Relaxed structures: InAs/In0.6875Ga0.3125As0.3125P0.6875 on InP0.9375Sb0.0625(001)

Each layer is strained to the substrate's lattice, and an alloy is one quasirandom cell.

Bulk InAs, strained in its (001) plane (InAs), relaxed in r2SCAN+rVV10:
{"group": "I-4m2", "cell": {"a": 4.19, "c": 6.263}, "sites": [["As", "2b", 0, 0, 0.5], ["In", "2d", 0, 0.5, 0.75]]}

Bulk In0.6875Ga0.3125As0.3125P0.6875, strained in its (001) plane (5 As, 5 Ga, 11 In and 11 P atoms), relaxed in r2SCAN+rVV10:
32
Lattice="8.3792 0 0 0 8.3792 0 0 0 11.3602" pbc="T T T"
Ga 4.194 0.007 0.833
In 8.376 0.036 0.843
Ga 0.05 4.149 0.803
In 4.147 4.205 0.764
P 2.21 0.091 2.198
P 6.17 0.095 2.194
P 2.007 4.092 2.17
As 6.373 4.098 2.16
Ga 2.116 2.107 3.526
Ga 6.26 2.067 3.55
In 2.114 6.265 3.546
In 6.264 6.314 3.564
P 8.377 2.064 4.779
P 4.191 2.193 4.86
P 0.001 6.304 4.939
P 4.19 6.184 5.019
In 0.003 0.029 6.331
In 4.188 0.034 6.317
Ga 4.232 4.158 6.274
In 8.335 4.153 6.287
As 2.21 4.192 7.687
P 6.162 4.19 7.687
P 2.093 8.373 7.765
P 6.288 8.375 7.773
In 2.117 2.066 9.199
In 6.259 2.113 9.172
In 6.222 6.268 9.234
In 2.156 6.315 9.261
As 4.193 1.985 10.744
As 8.377 2.19 10.702
As 0 6.186 10.771
P 4.192 6.412 10.81

A superlattice of the two layers (30 As, 9 Ga, 39 In and 18 P atoms), relaxed in r2SCAN:
96
Lattice="8.3792 0 0 0 8.3792 0 0 0 35.8306" pbc="T T T"
In 4.173 0.045 0.737
In -0.001 4.125 0.714
In 4.185 4.132 0.749
In 0.011 0.047 0.77
As 2.101 0.022 2.338
As 6.274 0.022 2.311
As 2.083 4.155 2.311
As 6.291 4.155 2.305
In 2.093 2.096 3.923
In 6.283 2.09 3.911
In 2.092 6.271 3.867
In 6.284 6.277 3.857
As 4.191 6.278 5.446
As 8.375 6.28 5.448
As 4.192 2.094 5.485
As 8.375 2.091 5.485
In -0.001 4.195 7.043
In 4.191 4.195 7.042
In 0 8.366 7.043
In 4.19 8.366 7.04
As 2.097 4.189 8.618
As 6.283 4.19 8.618
As 2.095 8.376 8.619
As 6.285 8.376 8.619
In 2.098 2.095 10.199
In 6.285 2.096 10.195
In 2.097 6.282 10.194
In 6.285 6.281 10.191
As 0 2.109 11.777
As 4.194 2.091 11.781
As 0 6.272 11.762
As 4.194 6.289 11.765
In 4.194 4.2 13.341
In 8.374 8.371 13.32
In 0.002 4.2 13.371
In 4.201 8.37 13.359
As 2.115 4.214 14.933
As 6.271 4.215 14.939
As 2.077 8.36 14.898
As 6.309 8.36 14.927
In 2.097 2.08 16.448
In 6.292 2.094 16.472
In 2.096 6.306 16.528
In 6.294 6.292 16.552
As 4.183 1.985 18.016
As 0.017 2.181 18.029
As 0.018 6.199 18.142
As 4.183 6.422 18.128
Ga 0.058 4.136 19.515
In 4.146 4.156 19.473
In 0.01 0.051 19.566
Ga 4.183 0.073 19.564
P 2.209 0.111 20.943
P 6.173 0.118 20.919
P 2.011 4.085 20.899
As 6.376 4.092 20.881
Ga 2.11 2.117 22.283
Ga 6.269 2.076 22.301
In 2.118 6.268 22.28
In 6.26 6.32 22.285
P 8.377 2.071 23.547
P 4.194 2.196 23.616
P 8.377 6.31 23.678
P 4.193 6.19 23.762
Ga 4.233 4.164 25.032
In 0.003 0.028 25.097
In 4.188 0.035 25.082
In 8.335 4.166 25.052
As 2.213 4.195 26.457
P 6.159 4.195 26.456
P 2.094 8.374 26.544
P 6.286 8.377 26.55
In 2.12 2.071 27.986
In 6.252 2.12 27.955
In 2.157 6.312 28.046
In 6.217 6.267 28.016
As 4.193 1.987 29.549
As 8.372 2.202 29.49
As 8.375 6.174 29.555
P 4.192 6.404 29.607
In 4.146 4.205 30.948
In 8.369 0.032 30.97
Ga 0.045 4.15 30.981
Ga 4.196 8.377 31
P 2.186 0.082 32.339
P 6.188 0.081 32.359
P 2.001 4.096 32.361
As 6.372 4.1 32.363
Ga 6.272 2.043 33.735
Ga 2.097 2.08 33.69
In 2.085 6.287 33.736
In 6.283 6.322 33.779
P 0.006 2.053 34.993
P 4.175 2.098 35.004
P 0.007 6.302 35.204
P 4.172 6.272 35.195
